Relaxed structures from a DFT study of these cases:
- solid Co2Sn2(Me)6(C2)(CO)6 (C2 has SMILES [C-]#[C-]); molecular crystal, 2 formula units per primitive cell
- gaseous Co2Sn2(Me)6(C2)(CO)6 (C2 has SMILES [C-]#[C-]); 2 formula units per primitive cell

They can include metastable forms, forms that only their symmetry keeps from distorting, and reference structures, such as a clean host or a free molecule. Many lattices were held, and may come from another functional.

The crystal (CoSnC7H9O3), relaxed in rev-vdW-DF2 with the lattice free:
{"group": "P-1", "cell": {"a": 8.56, "b": 9.791, "c": 12.913, "alpha": 89.5, "beta": 88.14, "gamma": 70.96}, "sites": [["C", "2i", 0.0329, 0.3072, 0.2904], ["C", "2i", 0.037, 0.6491, 0.408], ["C", "2i", 0.0526, 0.0663, 0.8521], ["C", "2i", 0.1098, 0.2844, 0.9552], ["C", "2i", 0.1371, 0.6382, 0.1824], ["C", "2i", 0.1399, 0.0411, 0.6227], ["C", "2i", 0.2062, 0.3398, 0.7481], ["C", "2i", 0.2859, 0.5885, 0.9022], ["C", "2i", 0.2874, 0.2197, 0.5408], ["C", "2i", 0.2936, 0.2005, 0.7611], ["C", "2i", 0.3134, 0.9095, 0.3398], ["C", "2i", 0.3954, 0.8852, 0.0664], ["C", "2i", 0.4016, 0.5555, 0.6304], ["C", "2i", 0.4943, 0.1604, 0.2132], ["Co", "2i", 0.069, 0.2412, 0.8295], ["Co", "2i", 0.1445, 0.2202, 0.6412], ["H", "2i", 0.0342, 0.2722, 0.3715], ["H", "2i", 0.0701, 0.2121, 0.2395], ["H", "2i", 0.1196, 0.3678, 0.2784], ["H", "2i", 0.1829, 0.9709, 0.3282], ["H", "2i", 0.2334, 0.7028, 0.9244], ["H", "2i", 0.2404, 0.5228, 0.9571], ["H", "2i", 0.2887, 0.9707, 0.0359], ["H", "2i", 0.33, 0.7933, 0.3426], ["H", "2i", 0.3511, 0.9425, 0.4134], ["H", "2i", 0.3631, 0.7861, 0.0775], ["H", "2i", 0.3655, 0.6586, 0.5885], ["H", "2i", 0.3899, 0.2403, 0.176], ["H", "2i", 0.3907, 0.8463, 0.8299], ["H", "2i", 0.4138, 0.4678, 0.5752], ["H", "2i", 0.4215, 0.5548, 0.9039], ["H", "2i", 0.48, 0.4614, 0.3325], ["H", "2i", 0.4992, 0.8061, 0.7066], ["H", "2i", 0.4996, 0.1367, 0.9892], ["O", "2i", 0.0353, 0.9556, 0.8708], ["O", "2i", 0.1377, 0.3133, 0.0382], ["O", "2i", 0.1399, 0.9242, 0.6081], ["O", "2i", 0.1507, 0.5628, 0.4426], ["O", "2i", 0.2733, 0.5632, 0.1878], ["O", "2i", 0.3845, 0.2159, 0.475], ["Sn", "2i", 0.2138, 0.5584, 0.747], ["Sn", "2i", 0.4639, 0.9504, 0.2132]]}

A free molecule (14 C, 2 Co, 18 H, 6 O and 2 Sn atoms), relaxed in rev-vdW-DF2:
42
pbc="F F F"
H 0.726 -2.211 -2.586
H -0.321 -3.651 -2.759
H 0.782 -3.508 -1.356
H -2.132 -0.04 -2.748
H -3.483 -0.268 -1.599
H -3.226 -1.444 -2.924
H -3.249 -2.725 0.967
H -1.827 -3.805 1.048
H -3.052 -4.035 -0.235
H 3.639 0.264 -1.203
H 3.531 1.435 -2.552
H 2.424 0.031 -2.495
H -0.434 2.203 -2.657
H 0.626 3.642 -2.717
H -0.626 3.504 -1.446
H 1.7 3.809 1.232
H 3.06 4.035 0.092
H 3.122 2.728 1.313
O -0.12 2.936 3.452
O -2.969 2.246 0.068
O -2.99 -0.854 3.299
O 2.606 0.865 3.608
O 2.943 -2.246 0.404
O -0.265 -2.925 3.454
C -0.482 2.067 2.776
C -2.226 1.656 0.737
C -2.227 -0.237 2.682
C 1.915 0.246 2.912
C 2.13 -1.654 0.985
C 0.17 -2.058 2.819
C 0.127 -2.952 -2.039
C -2.725 -0.785 -2.202
C -2.52 -3.289 0.37
C 2.953 0.779 -1.888
C 0.101 2.946 -2.05
C 2.464 3.291 0.637
C -0.426 -0.534 0.344
C 0.385 0.536 0.387
Sn -1.429 -1.949 -0.919
Sn 1.522 1.947 -0.761
Co -1.086 0.753 1.719
Co 0.888 -0.747 1.832

A free molecule (14 C, 2 Co, 18 H, 6 O and 2 Sn atoms), relaxed in rev-vdW-DF2:
42
pbc="F F F"
H -0.437 -0.092 -3.613
H -0.8 -1.788 -4.056
H 0.61 -1.419 -3.019
H -3.639 0.426 -2.173
H -4.208 -0.611 -0.83
H -4.195 -1.242 -2.505
H -2.194 -3.324 0.283
H -0.543 -3.55 -0.371
H -1.966 -4.038 -1.343
H 2.621 -2.345 0.939
H 4.091 -1.885 0.027
H 2.536 -2.092 -0.832
H 4.2 1.543 -1.393
H 2.819 2.627 -1.048
H 2.612 1.241 -2.162
H 2.867 2.108 2.471
H 4.332 1.089 2.336
H 2.862 0.441 3.124
O 0.676 4.022 1.688
O -0.471 2.726 -2.48
O -3.773 2.556 0.528
O -0.111 1.779 4.227
O 0.216 -2.441 2.792
O -3.816 -0.517 2.156
C 0.033 3.205 1.174
C -0.644 2.436 -1.369
C -2.644 2.307 0.44
C -0.432 1.125 3.325
C -0.258 -1.43 2.472
C -2.694 -0.236 2.083
C -0.423 -1.132 -3.26
C -3.667 -0.602 -1.786
C -1.581 -3.298 -0.628
C 3.004 -1.748 0.101
C 3.113 1.588 -1.248
C 3.235 1.084 2.315
C -0.761 -0.021 -0.032
C 0.388 0.437 0.488
Sn -1.656 -1.317 -1.49
Sn 2.531 0.34 0.419
Co -0.9 1.947 0.297
Co -0.936 0.101 1.95
